Relaxed structures from a DFT study of the hcp Ru(0001) / Al2Mo-terminated R-3c Al5Mo(0001) junction

They can include metastable forms and reference structures, such as a clean host or a free molecule. Learned potentials proposed many of the starting structures, and made any amorphous part.

The stack (Al12Mo3Ru15), relaxed in r2SCAN under constraints:
30
Lattice="4.7937 0 0 -2.3969 4.1515 0 0 0 33" pbc="T T F"
Ru 3.196 0 6.5
Ru 0.799 1.384 6.5
Ru -1.598 2.768 6.5
Ru 0 0 8.604
Ru 2.397 1.384 8.604
Ru 0 2.768 8.604
Ru 0.801 1.384 10.711
Ru -1.594 2.769 10.712
Ru 0.802 4.15 10.711
Ru 0.004 0 12.814
Ru 2.4 1.384 12.794
Ru 0.004 2.768 12.812
Ru 3.171 0.042 14.89
Ru 0.856 1.389 14.891
Ru 3.18 2.72 14.89
Al 0.002 0 16.941
Al 0.002 2.768 16.975
Mo 2.398 1.385 17.25
Al -0.755 1.367 19.281
Al 1.594 2.812 19.282
Al -0.833 4.124 19.281
Al 0.004 2.767 21.429
Mo 0.004 0 21.545
Al 2.401 1.384 21.569
Al 0.773 1.383 23.73
Al -1.579 2.792 23.73
Al 0.818 4.124 23.73
Al 2.401 1.383 25.893
Mo 0.004 2.766 25.939
Al -2.393 4.15 25.986

The stack (Al12Mo3Ru15), relaxed in r2SCAN under constraints:
30
Lattice="4.7937 0 0 -2.3969 4.1515 0 0 0 33" pbc="T T F"
Ru 3.196 0 6.5
Ru 0.799 1.384 6.5
Ru -1.598 2.768 6.5
Ru 0 0 8.604
Ru 2.397 1.384 8.604
Ru 0 2.768 8.604
Ru 3.199 0.002 10.711
Ru 0.802 1.381 10.711
Ru 3.196 2.767 10.711
Ru 2.4 1.383 12.809
Ru 0.002 2.767 12.793
Ru -2.394 4.151 12.811
Ru 0.783 1.429 14.888
Ru -1.542 2.761 14.889
Ru 0.773 4.109 14.888
Al 2.398 4.147 16.939
Al 2.398 1.379 16.973
Mo 0 2.762 17.257
Al 3.234 0.023 19.288
Al 0.808 1.33 19.287
Al 3.153 2.777 19.288
Al 2.399 1.376 21.44
Al 0.002 2.759 21.579
Mo 2.399 4.143 21.557
Al 1.587 0.016 23.743
Al 3.984 1.348 23.743
Al 1.632 2.758 23.743
Al 0.004 2.758 25.906
Mo 2.401 1.374 25.952
Al 2.401 4.142 25.999

The stack (Al12Mo3Ru15), relaxed in r2SCAN under constraints:
30
Lattice="4.7937 0 0 -2.3969 4.1515 0 0 0 33" pbc="T T F"
Ru 3.196 0 6.5
Ru 0.799 1.384 6.5
Ru -1.598 2.768 6.5
Ru 0 0 8.604
Ru 2.397 1.384 8.604
Ru 0 2.768 8.604
Ru 3.196 0 10.711
Ru 0.8 1.385 10.711
Ru -1.596 2.767 10.711
Ru 0.001 0 12.797
Ru 2.398 1.384 12.812
Ru 0.001 2.768 12.81
Ru 0.773 1.344 14.891
Ru -1.618 2.813 14.89
Ru 0.849 4.148 14.891
Al 2.394 1.385 16.957
Al -0.004 2.769 16.982
Mo 4.79 0.001 17.233
Al 1.633 0.011 19.294
Al 3.965 1.412 19.294
Al 1.585 2.731 19.295
Al 4.79 0 21.532
Al -0.004 2.77 21.518
Mo 2.394 1.384 21.567
Al 3.205 0.029 23.774
Al 0.808 1.361 23.774
Al 3.16 2.771 23.774
Al -0.006 2.771 25.937
Mo 4.788 0.003 25.983
Al 2.391 1.387 26.03

The stack (Al12Mo3Ru15), relaxed in r2SCAN under constraints:
30
Lattice="4.7937 0 0 -2.3969 4.1515 0 0 0 33" pbc="T T F"
Ru 3.196 0 6.5
Ru 0.799 1.384 6.5
Ru -1.598 2.768 6.5
Ru 0 0 8.604
Ru 2.397 1.384 8.604
Ru 0 2.768 8.604
Ru 0.801 1.383 10.714
Ru -1.596 2.768 10.714
Ru 0.799 4.151 10.714
Ru 4.792 0.001 12.798
Ru 2.404 1.387 12.798
Ru 0.004 2.761 12.798
Ru 0.845 1.318 14.898
Ru -1.56 2.838 14.9
Ru 0.728 4.147 14.898
Al -0.792 1.381 16.957
Al 1.604 2.764 16.991
Mo -0.791 4.147 17.268
Al 4.759 0.013 19.303
Al 2.444 1.41 19.302
Al 0.018 2.717 19.303
Al 1.61 2.763 21.451
Mo -0.787 1.378 21.574
Al -0.787 4.146 21.592
Al 0.798 1.404 23.758
Al 3.195 2.736 23.758
Al 0.843 4.146 23.758
Al -0.785 4.146 25.921
Al -0.785 1.378 26.014
Mo 1.612 2.762 25.967

One of the parted halves (Ru15), relaxed in r2SCAN with the first 6 atoms held:
15
Lattice="4.7937 0 0 -2.3969 4.1515 0 0 0 33" pbc="T T F"
Ru 3.196 0 6.5
Ru 0.799 1.384 6.5
Ru -1.598 2.768 6.5
Ru 0 0 8.604
Ru 2.397 1.384 8.604
Ru 0 2.768 8.604
Ru 3.2 0 10.708
Ru 0.803 1.384 10.708
Ru -1.594 2.768 10.708
Ru 0.001 0 12.83
Ru 2.398 1.384 12.83
Ru 0.002 2.768 12.829
Ru 3.198 0.001 14.846
Ru 0.801 1.384 14.846
Ru -1.596 2.768 14.846

One of the parted halves (Al12Mo3), relaxed in r2SCAN with the first 6 atoms held:
15
Lattice="4.7937 0 0 -2.3969 4.1515 0 0 0 33" pbc="T T F"
Al 1.587 0.016 23.743
Al 3.984 1.348 23.743
Al 1.632 2.758 23.743
Al 0.004 2.758 25.906
Mo 2.401 1.374 25.952
Al 2.401 4.142 25.999
Al -2.387 4.141 16.916
Al 2.408 1.364 16.982
Mo 0.011 2.753 17.284
Al 3.238 0.007 19.283
Al 0.805 1.331 19.283
Al 3.168 2.776 19.282
Al 2.402 1.372 21.439
Al 0.005 2.757 21.587
Mo 2.402 4.139 21.55
